Relaxed surfaces of Fe5CoSc3 (P-3m1)

Miller indices refer to the conventional cell with roughly a = 5.0 Å, c = 12.1 Å. A slab's termination, or an adsorbate's site, needn't be the most stable one. Unless it was free, the lattice is the bulk crystal's, which may come from another functional.

A (11-21) slab (10 Co, 50 Fe and 30 Sc atoms, net moment 111.1 μB), relaxed in r2SCAN with the first 32 atoms held:
90
Lattice="8.6432 0 0 4.3216 12.3586 0 0 0 26.8149" pbc="T T F"
Sc 8.643 3.442 11.222
Fe 4.322 4.92 11.526
Sc 8.643 6.398 11.831
Fe 0.72 0.734 11.937
Fe 5.042 0.734 11.937
Co 2.881 6.885 11.931
Sc 5.762 7.382 12.034
Fe 10.083 8.854 12.337
Sc 5.762 10.356 12.647
Fe 2.161 4.668 12.748
Fe 6.482 4.668 12.748
Fe 8.643 10.847 12.748
Sc 11.524 11.339 12.85
Fe 2.881 0.482 13.159
Sc 7.203 1.955 13.463
Co 1.441 2.451 13.565
Fe 3.601 8.602 13.559
Fe 7.923 8.602 13.559
Sc 4.322 2.938 13.665
Fe 8.643 4.416 13.97
Sc 4.322 5.894 14.275
Fe 0.72 0.23 14.381
Fe 5.042 0.23 14.381
Co 7.203 6.382 14.375
Sc 10.084 6.878 14.478
Fe 5.762 8.351 14.781
Sc 10.084 9.852 15.091
Fe 2.161 4.164 15.192
Fe 6.482 4.164 15.192
Fe 4.322 10.344 15.192
Sc 7.203 10.835 15.293
Fe 11.524 12.337 15.603
Fe 10.042 9.936 7.582
Sc 5.812 11.205 7.772
Fe 2.121 5.539 7.933
Fe 6.524 5.736 7.976
Fe 8.598 11.828 8.012
Sc 11.443 12.293 8.025
Fe 2.797 1.464 8.327
Sc 7.356 3.046 8.53
Sc 4.328 3.897 8.709
Fe 7.908 9.607 8.744
Fe 3.533 9.691 8.713
Co 1.471 3.452 8.85
Fe 8.648 5.419 9.15
Sc 4.357 6.937 9.303
Fe 0.705 1.216 9.455
Fe 5.047 1.256 9.489
Sc 10.037 7.873 9.512
Co 7.191 7.385 9.555
Fe 5.749 9.364 9.891
Sc 10.059 10.853 10.244
Fe 2.196 5.186 10.3
Fe 6.471 5.164 10.282
Fe 4.319 11.354 10.283
Sc 7.187 11.851 10.417
Fe 7.202 1.001 10.667
Sc 2.896 2.453 11.022
Co 5.764 2.962 11.085
Fe 3.582 9.091 11.096
Fe 7.915 9.112 11.126
Sc 2.882 1.461 15.889
Co 5.752 1.944 16.033
Fe 3.622 8.12 16.023
Fe 7.917 8.108 16.013
Sc 8.626 2.435 16.101
Fe 4.318 3.904 16.448
Sc 8.669 5.383 16.701
Co 2.897 5.874 16.82
Fe 5.009 12.075 16.826
Fe 9.374 12.089 16.85
Sc 5.795 6.385 16.868
Fe 10.09 7.85 17.219
Fe 6.455 3.649 17.631
Sc 5.792 9.384 17.612
Fe 8.643 9.852 17.581
Fe 2.181 3.687 17.685
Sc 11.493 10.299 17.804
Fe 7.193 11.844 17.981
Co 1.405 1.453 18.27
Sc 7.196 0.986 18.405
Fe 3.611 7.518 18.386
Fe 7.958 7.568 18.372
Sc 4.168 1.879 18.597
Fe 8.717 3.417 18.791
Co 7.322 5.373 18.932
Sc 4.422 4.989 19.094
Fe 9.319 11.586 19.146
Fe 5.066 11.711 19.182
Sc 10.086 6.014 19.321

A (20-21) slab (10 Co, 50 Fe and 30 Sc atoms, net moment 114.3 μB), relaxed in r2SCAN with the first 34 atoms held:
90
Lattice="4.9901 0 0 2.4951 24.591 0 0 0 25.2706" pbc="T T F"
Fe 2.495 9.406 10.727
Fe 3.743 21.702 10.727
Fe 6.237 21.702 10.727
Sc 4.99 10.915 10.996
Co 2.495 19.596 11.083
Sc 2.495 3.713 11.174
Fe 4.99 5.198 11.439
Fe 3.743 17.494 11.439
Fe 6.238 17.494 11.439
Sc 2.495 6.684 11.704
Co 4.99 15.392 11.796
Sc 2.495 24.073 11.882
Fe 2.495 0.991 12.151
Fe 3.742 13.286 12.151
Fe 6.238 13.286 12.151
Sc 4.99 2.471 12.416
Fe 2.495 11.156 12.503
Sc 4.99 19.842 12.59
Fe 1.248 9.026 12.854
Fe 3.742 9.026 12.854
Fe 2.495 21.322 12.854
Sc 4.99 22.831 13.124
Co 4.99 6.921 13.21
Sc 2.495 15.628 13.301
Fe 1.248 4.819 13.566
Fe 3.743 4.819 13.566
Fe 4.99 17.114 13.566
Sc 2.495 18.6 13.831
Co 2.495 2.717 13.923
Sc 4.99 11.397 14.009
Fe 1.247 0.611 14.279
Fe 3.743 0.611 14.279
Fe 2.495 12.907 14.278
Sc 4.99 14.387 14.543
Sc 2.495 0.275 7.649
Sc 4.99 7.346 7.556
Co 2.495 16.095 7.793
Fe 4.99 1.753 7.997
Fe 3.759 14.049 7.974
Fe 6.221 14.049 7.974
Sc 2.495 3.382 8.142
Fe 4.99 11.891 8.284
Sc 2.495 20.581 8.312
Fe 1.2 9.694 8.644
Fe 3.79 9.694 8.644
Fe 4.99 22.098 8.685
Sc 2.495 23.601 8.943
Co 2.495 7.642 8.971
Sc 4.99 16.388 8.982
Fe 1.253 5.593 9.345
Fe 3.737 5.593 9.345
Fe 2.495 17.874 9.356
Sc 4.99 19.382 9.634
Co 4.99 3.504 9.652
Sc 2.495 12.118 9.671
Fe 1.264 1.392 9.992
Fe 3.727 1.392 9.992
Fe 4.99 13.648 10.017
Sc 2.495 15.136 10.282
Fe 4.99 23.854 10.366
Sc 4.99 7.907 10.481
Fe 2.495 23.056 14.632
Sc 2.495 7.184 14.703
Fe 4.99 8.67 15.007
Fe 3.727 20.934 15.004
Fe 6.253 20.934 15.004
Sc 2.495 10.193 15.342
Co 4.99 18.827 15.346
Sc 4.99 2.954 15.429
Fe 2.495 4.41 15.666
Fe 3.753 16.749 15.714
Fe 6.227 16.749 15.714
Sc 4.99 5.952 16.015
Co 2.495 14.609 16.034
Sc 4.99 23.296 16.051
Fe 4.99 0.192 16.333
Fe 3.784 12.578 16.351
Fe 6.196 12.578 16.351
Fe 4.99 10.413 16.738
Sc 2.495 1.718 16.78
Sc 2.495 19.012 16.86
Fe 4.99 20.602 17.002
Fe 1.263 8.27 17.063
Fe 3.728 8.27 17.063
Co 2.495 6.193 17.277
Sc 2.495 22.102 17.367
Sc 4.99 14.869 17.542
Fe 1.293 4.132 17.715
Fe 3.697 4.132 17.715
Fe 2.495 16.148 17.682
